Relaxed structures from a DFT study of an adlayer of (CH3)3CN on Si-terminated tetragonal MoSi2(112)

They can include metastable forms and reference structures, such as a clean host or a free molecule. Learned potentials proposed many of the starting structures, and made any amorphous part.

A slab (C4H9Mo24NSi60), relaxed in rev-vdW-DF2 with the first 48 atoms held:
98
Lattice="12.8556 0 0 -3.222 9.6417 0 0 0 27.5" pbc="T T F"
Si 3.178 3.18 6
Si 9.606 3.18 6
Si -0.039 6.394 6
Si 6.389 6.394 6
Si 3.172 9.608 6
Si 9.6 9.608 6
Si 5.609 2.397 6.673
Si 12.036 2.397 6.673
Si 2.392 5.611 6.673
Si 8.82 5.611 6.673
Si -0.825 8.825 6.673
Si 5.603 8.825 6.673
Mo 1.581 1.583 7.321
Mo 8.009 1.583 7.321
Mo 4.793 4.797 7.321
Mo 11.22 4.797 7.321
Mo 1.576 8.011 7.321
Mo 8.004 8.011 7.321
Si 3.982 0.769 7.968
Si 10.41 0.769 7.968
Si 0.765 3.983 7.968
Si 7.193 3.983 7.968
Si 3.977 7.197 7.968
Si 10.404 7.197 7.968
Si 3.196 3.199 8.641
Si 9.624 3.199 8.641
Si -0.02 6.413 8.641
Si 6.407 6.413 8.641
Si 3.191 9.627 8.641
Si 9.619 9.627 8.641
Mo 5.597 2.385 9.289
Mo 12.024 2.385 9.289
Mo 2.38 5.599 9.289
Mo 8.808 5.599 9.289
Mo -0.836 8.813 9.289
Mo 5.591 8.813 9.289
Si 1.57 1.571 9.937
Si 7.997 1.571 9.937
Si 4.781 4.785 9.937
Si 11.209 4.785 9.937
Si 1.564 7.999 9.937
Si 7.992 7.999 9.937
Si 4 0.787 10.609
Si 10.428 0.787 10.609
Si 0.784 4.001 10.609
Si 7.212 4.001 10.609
Si 3.995 7.215 10.609
Si 10.423 7.215 10.609
Mo 3.187 3.187 11.275
Mo 9.615 3.189 11.27
Mo -0.027 6.406 11.26
Mo 6.397 6.405 11.267
Mo 3.184 9.631 11.299
Mo 9.613 9.617 11.256
Si -0.812 8.82 11.842
Si 5.609 2.393 11.881
Si 12.047 2.39 11.857
Si 2.377 5.623 11.861
Si 8.83 5.612 11.853
Si 5.608 8.829 11.863
Si 4.784 4.825 12.633
Si 1.583 1.584 12.711
Si 8.039 1.606 12.709
Si 11.23 4.803 12.736
Si 8.013 8.005 12.693
Si 1.561 8.008 12.755
Mo 4.008 0.812 13.195
Mo 10.459 0.804 13.16
Mo 0.814 4.009 13.177
Mo 7.225 4.031 13.167
Mo 4.019 7.224 13.171
Mo 10.437 7.233 13.166
Si 12.79 0.007 13.849
Si 3.184 3.202 13.873
Si 9.605 3.208 13.862
Si -0.015 6.439 13.861
Si 6.395 6.377 13.866
Si 3.357 9.555 13.853
Si 8.85 5.683 14.343
Si -0.964 9.011 14.31
Si 11.999 2.533 14.357
Si 5.513 2.664 14.362
Si 2.439 5.637 14.362
Si 5.824 8.735 14.366
N 5.532 0.915 14.927
H 1.056 8.435 16.153
H 2.812 8.186 16.337
C 5.41 0.638 16.42
H 3.295 1.172 16.517
H 7.583 0.532 16.654
C 1.958 8.791 16.674
H 6.902 2.16 16.913
H 4.401 2.531 16.865
C 4.246 1.446 16.997
C 6.727 1.084 17.073
H 1.823 8.619 17.753
H 4.165 1.25 18.076
H 6.693 0.895 18.157

A slab (C4H9Mo24NSi60), relaxed in rev-vdW-DF2 with the first 48 atoms held:
98
Lattice="12.8556 0 0 -3.222 9.6417 0 0 0 27.5" pbc="T T F"
Si 3.178 3.18 6
Si 9.606 3.18 6
Si -0.039 6.394 6
Si 6.389 6.394 6
Si 3.172 9.608 6
Si 9.6 9.608 6
Si 5.609 2.397 6.673
Si 12.036 2.397 6.673
Si 2.392 5.611 6.673
Si 8.82 5.611 6.673
Si -0.825 8.825 6.673
Si 5.603 8.825 6.673
Mo 1.581 1.583 7.321
Mo 8.009 1.583 7.321
Mo 4.793 4.797 7.321
Mo 11.22 4.797 7.321
Mo 1.576 8.011 7.321
Mo 8.004 8.011 7.321
Si 3.982 0.769 7.968
Si 10.41 0.769 7.968
Si 0.765 3.983 7.968
Si 7.193 3.983 7.968
Si 3.977 7.197 7.968
Si 10.404 7.197 7.968
Si 3.196 3.199 8.641
Si 9.624 3.199 8.641
Si -0.02 6.413 8.641
Si 6.407 6.413 8.641
Si 3.191 9.627 8.641
Si 9.619 9.627 8.641
Mo 5.597 2.385 9.289
Mo 12.024 2.385 9.289
Mo 2.38 5.599 9.289
Mo 8.808 5.599 9.289
Mo -0.836 8.813 9.289
Mo 5.591 8.813 9.289
Si 1.57 1.571 9.937
Si 7.997 1.571 9.937
Si 4.781 4.785 9.937
Si 11.209 4.785 9.937
Si 1.564 7.999 9.937
Si 7.992 7.999 9.937
Si 4 0.787 10.609
Si 10.428 0.787 10.609
Si 0.784 4.001 10.609
Si 7.212 4.001 10.609
Si 3.995 7.215 10.609
Si 10.423 7.215 10.609
Mo 3.2 3.192 11.3
Mo 9.613 3.186 11.256
Mo -0.029 6.405 11.26
Mo 6.396 6.404 11.269
Mo 3.183 9.625 11.277
Mo 9.614 9.619 11.263
Si -0.821 8.828 11.841
Si 5.602 2.402 11.881
Si 12.046 2.39 11.858
Si 2.39 5.622 11.865
Si 8.823 5.615 11.851
Si 5.609 8.821 11.857
Si 8.046 1.584 12.638
Si 4.811 4.838 12.714
Si 11.203 4.789 12.724
Si 1.567 8.031 12.685
Si 8.011 8.015 12.733
Si 1.57 1.577 12.751
Mo 4.024 0.787 13.197
Mo 10.448 0.811 13.175
Mo 0.792 4.021 13.168
Mo 7.236 4.019 13.166
Mo -2.412 7.221 13.165
Mo 4.004 7.257 13.164
Si -0.038 6.412 13.848
Si 12.83 0.007 13.86
Si 9.588 3.193 13.854
Si 3.127 3.377 13.853
Si 6.41 6.414 13.866
Si 3.193 9.611 13.876
Si 8.863 5.657 14.345
Si -0.835 8.853 14.319
Si 5.667 8.855 14.348
Si 5.874 2.296 14.356
Si 11.973 2.55 14.36
Si 2.304 5.825 14.379
N 4.124 2.323 14.924
H 1.982 1.129 16.195
H 1.777 2.893 16.347
C 3.858 2.22 16.421
H 4.343 0.093 16.525
H 3.805 4.396 16.645
C 2.367 2.032 16.694
H 5.729 1.17 16.859
H 5.42 3.681 16.886
C 4.642 1.04 16.999
C 4.343 3.53 17.061
H 2.204 1.919 17.777
H 4.451 0.969 18.08
H 4.168 3.506 18.147

A slab (C8H18Mo24N2Si60), relaxed in rev-vdW-DF2 with the first 48 atoms held:
112
Lattice="12.8556 0 0 -3.222 9.6417 0 0 0 27.5" pbc="T T F"
Si 3.178 3.18 6
Si 9.606 3.18 6
Si -0.039 6.394 6
Si 6.389 6.394 6
Si 3.172 9.608 6
Si 9.6 9.608 6
Si 5.609 2.397 6.673
Si 12.036 2.397 6.673
Si 2.392 5.611 6.673
Si 8.82 5.611 6.673
Si -0.825 8.825 6.673
Si 5.603 8.825 6.673
Mo 1.581 1.583 7.321
Mo 8.009 1.583 7.321
Mo 4.793 4.797 7.321
Mo 11.22 4.797 7.321
Mo 1.576 8.011 7.321
Mo 8.004 8.011 7.321
Si 3.982 0.769 7.968
Si 10.41 0.769 7.968
Si 0.765 3.983 7.968
Si 7.193 3.983 7.968
Si 3.977 7.197 7.968
Si 10.404 7.197 7.968
Si 3.196 3.199 8.641
Si 9.624 3.199 8.641
Si -0.02 6.413 8.641
Si 6.407 6.413 8.641
Si 3.191 9.627 8.641
Si 9.619 9.627 8.641
Mo 5.597 2.385 9.289
Mo 12.024 2.385 9.289
Mo 2.38 5.599 9.289
Mo 8.808 5.599 9.289
Mo -0.836 8.813 9.289
Mo 5.591 8.813 9.289
Si 1.57 1.571 9.937
Si 7.997 1.571 9.937
Si 4.781 4.785 9.937
Si 11.209 4.785 9.937
Si 1.564 7.999 9.937
Si 7.992 7.999 9.937
Si 4 0.787 10.609
Si 10.428 0.787 10.609
Si 0.784 4.001 10.609
Si 7.212 4.001 10.609
Si 3.995 7.215 10.609
Si 10.423 7.215 10.609
Mo 3.184 3.191 11.268
Mo 9.612 3.191 11.268
Mo -0.023 6.412 11.275
Mo 6.405 6.411 11.275
Mo 3.189 9.614 11.297
Mo 9.617 9.614 11.298
Si 2.4 5.609 11.85
Si 8.828 5.609 11.849
Si 5.609 2.409 11.868
Si 12.037 2.409 11.867
Si -0.83 8.827 11.88
Si 5.598 8.826 11.88
Si 1.585 1.612 12.725
Si 8.013 1.612 12.724
Si 4.797 4.816 12.681
Si 11.225 4.816 12.681
Si 1.617 8.004 12.654
Si 8.044 8.004 12.654
Mo 4.007 0.795 13.161
Mo 10.435 0.795 13.16
Mo 0.793 4.04 13.159
Mo 7.221 4.04 13.159
Mo 4.018 7.205 13.196
Mo 10.446 7.205 13.196
Si 6.347 0.147 13.871
Si 12.775 0.147 13.872
Si 3.208 3.175 13.863
Si 9.636 3.173 13.863
Si -0.012 6.397 13.871
Si 6.416 6.396 13.871
Si 2.474 5.545 14.337
Si 8.906 5.542 14.335
Si -0.825 2.522 14.385
Si 5.603 2.522 14.386
Si -0.564 8.709 14.363
Si 5.865 8.708 14.362
N -2.308 8.723 14.939
N 4.121 8.724 14.939
H 1.98 7.548 16.189
H 8.421 7.513 16.196
C -2.566 8.607 16.434
C 3.865 8.611 16.434
H 1.798 9.315 16.383
H 8.212 9.278 16.369
H -2.073 6.48 16.52
H 4.325 6.477 16.521
H 0.595 1.139 16.68
H 7.065 1.145 16.673
C 2.373 8.435 16.711
C 8.799 8.411 16.709
H 2.213 0.427 16.909
H 8.668 0.404 16.914
H 5.723 7.533 16.858
H -0.694 7.558 16.867
C -1.78 7.423 17.004
C 4.636 7.417 17.002
C 1.137 0.27 17.087
C 7.589 0.267 17.086
H 2.211 8.301 17.792
H 8.636 8.286 17.79
H -1.974 7.341 18.084
H 4.447 7.34 18.083
H 0.966 0.234 18.174
H 7.411 0.237 18.172

A slab (C8H18Mo24N2Si60), relaxed in rev-vdW-DF2 with the first 48 atoms held:
112
Lattice="12.8556 0 0 -3.222 9.6417 0 0 0 27.5" pbc="T T F"
Si 3.178 3.18 6
Si 9.606 3.18 6
Si -0.039 6.394 6
Si 6.389 6.394 6
Si 3.172 9.608 6
Si 9.6 9.608 6
Si 5.609 2.397 6.673
Si 12.036 2.397 6.673
Si 2.392 5.611 6.673
Si 8.82 5.611 6.673
Si -0.825 8.825 6.673
Si 5.603 8.825 6.673
Mo 1.581 1.583 7.321
Mo 8.009 1.583 7.321
Mo 4.793 4.797 7.321
Mo 11.22 4.797 7.321
Mo 1.576 8.011 7.321
Mo 8.004 8.011 7.321
Si 3.982 0.769 7.968
Si 10.41 0.769 7.968
Si 0.765 3.983 7.968
Si 7.193 3.983 7.968
Si 3.977 7.197 7.968
Si 10.404 7.197 7.968
Si 3.196 3.199 8.641
Si 9.624 3.199 8.641
Si -0.02 6.413 8.641
Si 6.407 6.413 8.641
Si 3.191 9.627 8.641
Si 9.619 9.627 8.641
Mo 5.597 2.385 9.289
Mo 12.024 2.385 9.289
Mo 2.38 5.599 9.289
Mo 8.808 5.599 9.289
Mo -0.836 8.813 9.289
Mo 5.591 8.813 9.289
Si 1.57 1.571 9.937
Si 7.997 1.571 9.937
Si 4.781 4.785 9.937
Si 11.209 4.785 9.937
Si 1.564 7.999 9.937
Si 7.992 7.999 9.937
Si 4 0.787 10.609
Si 10.428 0.787 10.609
Si 0.784 4.001 10.609
Si 7.212 4.001 10.609
Si 3.995 7.215 10.609
Si 10.423 7.215 10.609
Mo 3.186 3.197 11.299
Mo 9.618 3.19 11.259
Mo -0.022 6.406 11.282
Mo 6.402 6.417 11.281
Mo 3.189 9.618 11.306
Mo 9.608 9.613 11.253
Si 12.052 2.396 11.822
Si 5.609 2.414 11.881
Si 2.403 5.597 11.873
Si 8.833 5.607 11.851
Si -0.832 8.832 11.864
Si 5.593 8.832 11.868
Si 8.051 8.02 12.645
Si 1.558 1.583 12.742
Si 8.028 1.623 12.689
Si 4.803 4.819 12.706
Si 11.223 4.797 12.699
Si 1.577 8.038 12.674
Mo 7.246 4.049 13.137
Mo 3.995 0.791 13.158
Mo 10.446 0.805 13.167
Mo 0.763 4.011 13.187
Mo -2.405 7.226 13.181
Mo 4.012 7.201 13.201
Si 9.608 9.638 13.844
Si 6.342 0.198 13.873
Si 3.38 3.131 13.891
Si 9.571 3.216 13.856
Si -0.05 6.412 13.88
Si 6.4 6.39 13.88
Si 11.903 2.546 14.281
Si 8.839 5.682 14.346
Si 2.251 5.809 14.35
Si 5.84 8.725 14.311
Si 5.678 2.523 14.427
Si -0.841 8.903 14.374
N 2.248 4.07 14.946
N 4.122 8.781 14.936
H 1.015 1.856 16.034
H 2.763 1.689 16.333
C 2.036 3.747 16.419
H -0.109 4.176 16.436
H 2.154 7.483 16.369
C 3.93 8.741 16.443
H 1.801 9.224 16.386
H 4.703 6.701 16.522
H 6.899 1.268 16.647
C 1.859 2.245 16.624
H 8.592 0.719 16.737
H 4.199 3.774 16.76
H 0.91 5.58 16.841
C 2.472 8.45 16.788
H 5.909 7.945 16.921
C 7.557 0.467 17.017
C 0.809 4.488 16.955
C 4.847 7.665 17.029
H 3.374 5.311 17.134
C 3.282 4.218 17.181
H 1.658 2.041 17.687
H 2.343 8.413 17.881
H 0.696 4.271 18.028
H 7.489 0.445 18.116
H 4.643 7.54 18.103
H 3.21 3.926 18.239

A slab (C8H18Mo24N2Si60), relaxed in rev-vdW-DF2 with the first 48 atoms held:
112
Lattice="12.8556 0 0 -3.222 9.6417 0 0 0 27.5" pbc="T T F"
Si 3.178 3.18 6
Si 9.606 3.18 6
Si -0.039 6.394 6
Si 6.389 6.394 6
Si 3.172 9.608 6
Si 9.6 9.608 6
Si 5.609 2.397 6.673
Si 12.036 2.397 6.673
Si 2.392 5.611 6.673
Si 8.82 5.611 6.673
Si -0.825 8.825 6.673
Si 5.603 8.825 6.673
Mo 1.581 1.583 7.321
Mo 8.009 1.583 7.321
Mo 4.793 4.797 7.321
Mo 11.22 4.797 7.321
Mo 1.576 8.011 7.321
Mo 8.004 8.011 7.321
Si 3.982 0.769 7.968
Si 10.41 0.769 7.968
Si 0.765 3.983 7.968
Si 7.193 3.983 7.968
Si 3.977 7.197 7.968
Si 10.404 7.197 7.968
Si 3.196 3.199 8.641
Si 9.624 3.199 8.641
Si -0.02 6.413 8.641
Si 6.407 6.413 8.641
Si 3.191 9.627 8.641
Si 9.619 9.627 8.641
Mo 5.597 2.385 9.289
Mo 12.024 2.385 9.289
Mo 2.38 5.599 9.289
Mo 8.808 5.599 9.289
Mo -0.836 8.813 9.289
Mo 5.591 8.813 9.289
Si 1.57 1.571 9.937
Si 7.997 1.571 9.937
Si 4.781 4.785 9.937
Si 11.209 4.785 9.937
Si 1.564 7.999 9.937
Si 7.992 7.999 9.937
Si 4 0.787 10.609
Si 10.428 0.787 10.609
Si 0.784 4.001 10.609
Si 7.212 4.001 10.609
Si 3.995 7.215 10.609
Si 10.423 7.215 10.609
Mo 3.193 3.201 11.291
Mo 9.621 3.201 11.291
Mo -0.029 6.397 11.285
Mo 6.399 6.397 11.285
Mo 3.183 9.622 11.269
Mo 9.61 9.622 11.269
Si 5.615 2.405 11.862
Si 12.043 2.405 11.862
Si 2.398 5.598 11.88
Si 8.826 5.598 11.88
Si -0.832 8.831 11.865
Si 5.595 8.831 11.865
Si 1.579 8.035 12.638
Si 8.007 8.036 12.638
Si 1.58 1.576 12.714
Si 8.007 1.576 12.714
Si -1.589 4.806 12.698
Si 4.838 4.806 12.698
Mo 4.014 0.792 13.16
Mo 10.441 0.792 13.16
Mo 0.801 4.013 13.194
Mo 7.229 4.013 13.194
Mo -2.417 7.233 13.174
Mo 4.011 7.233 13.174
Si 3.375 3.125 13.834
Si 9.803 3.125 13.835
Si -0.037 6.407 13.888
Si 6.391 6.407 13.888
Si 3.194 9.58 13.87
Si 9.622 9.58 13.87
Si -0.65 2.259 14.378
Si 5.779 2.259 14.378
Si 2.298 5.86 14.362
Si 8.726 5.861 14.362
Si -0.717 8.81 14.372
Si 5.711 8.81 14.373
N 2.343 4.113 14.928
N 8.771 4.114 14.928
H 2.939 1.771 16.339
H 9.364 1.773 16.34
H 1.169 1.973 16.257
H 7.594 1.977 16.261
C 2.268 3.851 16.427
C 8.696 3.854 16.427
H 0.152 4.355 16.531
H 6.581 4.36 16.531
H 4.435 3.767 16.628
H 10.863 3.768 16.629
C 2.091 2.361 16.716
C 8.517 2.365 16.718
H 3.757 5.405 16.838
H 10.187 5.407 16.836
H 1.236 5.726 16.893
H 7.665 5.73 16.892
C 3.588 4.336 17.043
C 10.017 4.338 17.043
C 1.097 4.638 17.017
C 7.525 4.643 17.017
H 2.022 2.207 17.804
H 8.45 2.211 17.806
H 3.574 4.186 18.133
H 10.002 4.19 18.133
H 1.018 4.43 18.094
H 7.446 4.436 18.094

A slab (C8H18Mo24N2Si60), relaxed in rev-vdW-DF2 with the first 48 atoms held:
112
Lattice="12.8556 0 0 -3.222 9.6417 0 0 0 27.5" pbc="T T F"
Si 3.178 3.18 6
Si 9.606 3.18 6
Si -0.039 6.394 6
Si 6.389 6.394 6
Si 3.172 9.608 6
Si 9.6 9.608 6
Si 5.609 2.397 6.673
Si 12.036 2.397 6.673
Si 2.392 5.611 6.673
Si 8.82 5.611 6.673
Si -0.825 8.825 6.673
Si 5.603 8.825 6.673
Mo 1.581 1.583 7.321
Mo 8.009 1.583 7.321
Mo 4.793 4.797 7.321
Mo 11.22 4.797 7.321
Mo 1.576 8.011 7.321
Mo 8.004 8.011 7.321
Si 3.982 0.769 7.968
Si 10.41 0.769 7.968
Si 0.765 3.983 7.968
Si 7.193 3.983 7.968
Si 3.977 7.197 7.968
Si 10.404 7.197 7.968
Si 3.196 3.199 8.641
Si 9.624 3.199 8.641
Si -0.02 6.413 8.641
Si 6.407 6.413 8.641
Si 3.191 9.627 8.641
Si 9.619 9.627 8.641
Mo 5.597 2.385 9.289
Mo 12.024 2.385 9.289
Mo 2.38 5.599 9.289
Mo 8.808 5.599 9.289
Mo -0.836 8.813 9.289
Mo 5.591 8.813 9.289
Si 1.57 1.571 9.937
Si 7.997 1.571 9.937
Si 4.781 4.785 9.937
Si 11.209 4.785 9.937
Si 1.564 7.999 9.937
Si 7.992 7.999 9.937
Si 4 0.787 10.609
Si 10.428 0.787 10.609
Si 0.784 4.001 10.609
Si 7.212 4.001 10.609
Si 3.995 7.215 10.609
Si 10.423 7.215 10.609
Mo 3.187 3.189 11.289
Mo 9.616 3.185 11.266
Mo -0.027 6.421 11.287
Mo 6.4 6.401 11.258
Mo 3.18 9.625 11.295
Mo 9.62 9.615 11.295
Si 8.826 5.618 11.827
Si 5.614 2.388 11.868
Si 12.044 2.395 11.877
Si 2.384 5.614 11.865
Si -0.84 8.844 11.875
Si 5.616 8.821 11.866
Si 4.803 4.83 12.628
Si 1.595 1.6 12.735
Si 8.043 1.597 12.703
Si 11.227 4.807 12.682
Si 1.607 8.017 12.666
Si 8.01 7.997 12.713
Mo 4 0.807 13.201
Mo 10.45 0.788 13.153
Mo 0.796 4.047 13.173
Mo 7.234 4.02 13.166
Mo 4.016 7.219 13.167
Mo 10.431 7.2 13.195
Si 6.408 6.381 13.848
Si 3.374 9.549 13.844
Si 12.778 0.163 13.879
Si 3.181 3.194 13.891
Si 9.645 3.153 13.855
Si -0.022 6.389 13.887
Si 5.518 2.642 14.32
Si 8.931 5.511 14.294
Si -0.83 2.53 14.42
Si 2.471 5.614 14.362
Si -0.611 8.685 14.352
Si 5.813 8.712 14.392
N 5.58 0.921 14.934
N -2.349 8.692 14.947
H 8.306 7.461 16.063
H 8.128 9.213 16.344
C 5.57 0.72 16.439
H 2.799 8.226 16.369
C -2.664 8.499 16.424
H 1.061 8.608 16.382
H 10.633 6.358 16.462
H 7.738 0.434 16.574
H 3.546 1.524 16.561
C 8.692 8.316 16.641
H 0.561 1.024 16.735
H 7.219 2.135 16.703
C 2.041 8.907 16.785
H 4.817 2.71 16.943
H -0.822 7.389 16.852
C 6.959 1.1 16.977
C -1.913 7.283 16.971
H 2.115 0.224 17.096
C 4.521 1.652 17.051
C 1.024 0.119 17.162
H 8.495 8.124 17.707
H 2.021 8.778 17.878
H -2.125 7.179 18.046
H 6.969 1.016 18.075
H 4.412 1.443 18.126
H 0.749 0.058 18.226

A slab (C12H27Mo24N3Si60), relaxed in rev-vdW-DF2 with the first 48 atoms held:
126
Lattice="12.8556 0 0 -3.222 9.6417 0 0 0 27.5" pbc="T T F"
Si 3.178 3.18 6
Si 9.606 3.18 6
Si -0.039 6.394 6
Si 6.389 6.394 6
Si 3.172 9.608 6
Si 9.6 9.608 6
Si 5.609 2.397 6.673
Si 12.036 2.397 6.673
Si 2.392 5.611 6.673
Si 8.82 5.611 6.673
Si -0.825 8.825 6.673
Si 5.603 8.825 6.673
Mo 1.581 1.583 7.321
Mo 8.009 1.583 7.321
Mo 4.793 4.797 7.321
Mo 11.22 4.797 7.321
Mo 1.576 8.011 7.321
Mo 8.004 8.011 7.321
Si 3.982 0.769 7.968
Si 10.41 0.769 7.968
Si 0.765 3.983 7.968
Si 7.193 3.983 7.968
Si 3.977 7.197 7.968
Si 10.404 7.197 7.968
Si 3.196 3.199 8.641
Si 9.624 3.199 8.641
Si -0.02 6.413 8.641
Si 6.407 6.413 8.641
Si 3.191 9.627 8.641
Si 9.619 9.627 8.641
Mo 5.597 2.385 9.289
Mo 12.024 2.385 9.289
Mo 2.38 5.599 9.289
Mo 8.808 5.599 9.289
Mo -0.836 8.813 9.289
Mo 5.591 8.813 9.289
Si 1.57 1.571 9.937
Si 7.997 1.571 9.937
Si 4.781 4.785 9.937
Si 11.209 4.785 9.937
Si 1.564 7.999 9.937
Si 7.992 7.999 9.937
Si 4 0.787 10.609
Si 10.428 0.787 10.609
Si 0.784 4.001 10.609
Si 7.212 4.001 10.609
Si 3.995 7.215 10.609
Si 10.423 7.215 10.609
Mo 3.183 3.2 11.305
Mo 9.626 3.186 11.26
Mo -0.023 6.417 11.288
Mo 6.405 6.41 11.271
Mo 3.191 9.62 11.306
Mo 9.613 9.613 11.306
Si 8.83 5.609 11.822
Si 5.609 2.41 11.892
Si 12.045 2.413 11.857
Si 2.41 5.596 11.864
Si -0.845 8.836 11.9
Si 5.605 8.827 11.864
Si 1.61 8.044 12.609
Si 8.048 7.992 12.649
Si 8.029 1.621 12.678
Si 4.82 4.825 12.698
Si 11.238 4.804 12.659
Si 1.561 1.598 12.768
Mo 7.254 4.025 13.123
Mo 3.976 0.782 13.161
Mo 10.44 0.78 13.155
Mo 0.758 4.053 13.179
Mo -2.403 7.196 13.198
Mo 4.018 7.211 13.182
Si 12.765 0.106 13.932
Si 6.329 0.198 13.875
Si 3.404 3.13 13.891
Si 9.645 3.141 13.856
Si -0.032 6.405 13.891
Si 6.41 6.379 13.868
Si 8.949 5.476 14.268
Si 2.285 5.824 14.306
Si 5.849 8.711 14.31
Si -0.812 2.446 14.362
Si -0.61 8.716 14.437
Si 5.688 2.526 14.455
N 2.308 4.116 14.935
N 4.134 8.798 14.934
N -2.373 8.627 15.009
H 8.256 7.225 15.961
H 1.468 1.893 16.073
H 10.697 6.1 16.196
C 2.201 3.884 16.427
H 2.185 7.504 16.354
C -2.708 8.218 16.447
C 3.95 8.779 16.441
H 8.105 8.949 16.391
H 1.82 9.243 16.41
H 3.204 1.954 16.475
H 0.021 4.043 16.521
H 4.838 6.781 16.514
H 6.862 1.302 16.645
H 4.349 4.236 16.644
C 8.646 8.017 16.617
H 8.571 0.799 16.695
C 2.219 2.395 16.698
H 0.875 5.584 16.783
C -1.938 6.957 16.848
H -0.85 7.138 16.818
C 2.497 8.464 16.794
C 7.55 0.519 17.001
C 0.913 4.5 16.976
C 4.903 7.741 17.042
H 5.946 8.091 16.977
C 3.402 4.54 17.118
H 3.321 5.632 17.078
H 0.35 0.599 17.23
H -1.218 9.556 17.302
C -2.288 9.329 17.407
H 8.432 7.732 17.659
H 1.988 2.208 17.756
H -2.207 6.689 17.881
H 2.377 8.405 17.888
H 7.508 0.497 18.101
H 0.873 4.351 18.066
H 4.671 7.583 18.106
H 3.432 4.242 18.178
H -2.471 9.004 18.443

A slab (C12H27Mo24N3Si60), relaxed in rev-vdW-DF2 with the first 48 atoms held:
126
Lattice="12.8556 0 0 -3.222 9.6417 0 0 0 27.5" pbc="T T F"
Si 3.178 3.18 6
Si 9.606 3.18 6
Si -0.039 6.394 6
Si 6.389 6.394 6
Si 3.172 9.608 6
Si 9.6 9.608 6
Si 5.609 2.397 6.673
Si 12.036 2.397 6.673
Si 2.392 5.611 6.673
Si 8.82 5.611 6.673
Si -0.825 8.825 6.673
Si 5.603 8.825 6.673
Mo 1.581 1.583 7.321
Mo 8.009 1.583 7.321
Mo 4.793 4.797 7.321
Mo 11.22 4.797 7.321
Mo 1.576 8.011 7.321
Mo 8.004 8.011 7.321
Si 3.982 0.769 7.968
Si 10.41 0.769 7.968
Si 0.765 3.983 7.968
Si 7.193 3.983 7.968
Si 3.977 7.197 7.968
Si 10.404 7.197 7.968
Si 3.196 3.199 8.641
Si 9.624 3.199 8.641
Si -0.02 6.413 8.641
Si 6.407 6.413 8.641
Si 3.191 9.627 8.641
Si 9.619 9.627 8.641
Mo 5.597 2.385 9.289
Mo 12.024 2.385 9.289
Mo 2.38 5.599 9.289
Mo 8.808 5.599 9.289
Mo -0.836 8.813 9.289
Mo 5.591 8.813 9.289
Si 1.57 1.571 9.937
Si 7.997 1.571 9.937
Si 4.781 4.785 9.937
Si 11.209 4.785 9.937
Si 1.564 7.999 9.937
Si 7.992 7.999 9.937
Si 4 0.787 10.609
Si 10.428 0.787 10.609
Si 0.784 4.001 10.609
Si 7.212 4.001 10.609
Si 3.995 7.215 10.609
Si 10.423 7.215 10.609
Mo 3.194 3.191 11.348
Mo 9.619 3.201 11.273
Mo -0.031 6.416 11.262
Mo 6.41 6.398 11.311
Mo 3.177 9.624 11.3
Mo 9.614 9.621 11.256
Si -0.798 2.396 11.813
Si -0.828 8.85 11.846
Si 5.619 2.383 11.913
Si 2.387 5.602 11.886
Si 8.813 5.617 11.865
Si 5.612 8.833 11.86
Si -1.596 4.809 12.616
Si 1.561 8.058 12.647
Si 1.585 1.597 12.722
Si 8.026 1.598 12.672
Si 4.8 4.808 12.706
Si 8.034 8.05 12.682
Mo 10.462 0.827 13.111
Mo 3.986 7.195 13.148
Mo 3.983 0.793 13.239
Mo 0.747 4.038 13.174
Mo 7.257 3.974 13.184
Mo -2.413 7.236 13.165
Si 12.814 0.014 13.85
Si -0.061 6.433 13.841
Si 9.584 3.17 13.877
Si 6.325 6.582 13.873
Si 3.408 9.524 13.87
Si 3.254 3.133 14.004
Si 11.949 2.496 14.255
Si 9.071 5.511 14.3
Si -0.93 8.925 14.339
Si 5.557 2.585 14.427
Si 2.23 5.883 14.378
Si 5.712 8.914 14.359
N 7.373 5.583 14.946
N 5.582 0.823 14.984
N 2.125 4.158 15.014
H 1.985 1.775 16.118
H -0.431 4.535 16.108
H 2.224 7.963 16.105
H 5.259 4.703 16.261
H 0.298 2.207 16.417
C 1.655 3.927 16.45
H 0.65 8.739 16.437
C 5.572 0.463 16.467
C 7.212 5.594 16.452
H 5.212 6.464 16.501
H 7.377 7.774 16.539
H 7.531 3.451 16.613
H 7.581 1.328 16.669
C 1.335 2.446 16.699
H 0.612 5.84 16.743
C 1.718 8.736 16.703
H 4.34 9.19 16.666
H 3.784 1.629 16.821
H 9.012 4.41 16.845
C 0.408 4.758 16.784
C 5.732 5.539 16.797
H 8.92 6.922 16.804
C 7.016 0.444 17.001
C 7.927 4.38 17.046
C 7.837 6.886 17.003
C 4.79 1.517 17.238
H 5.306 2.49 17.208
H 3.001 5.457 17.211
H 3.679 3.812 17.261
C 2.767 4.397 17.394
H 1.447 2.21 17.768
H 0.098 4.513 17.812
H 1.811 8.467 17.768
H 5.593 5.395 17.879
H 6.999 0.433 18.102
H 7.785 4.357 18.138
H 7.68 6.942 18.091
H 4.695 1.218 18.294
H 2.438 4.292 18.44
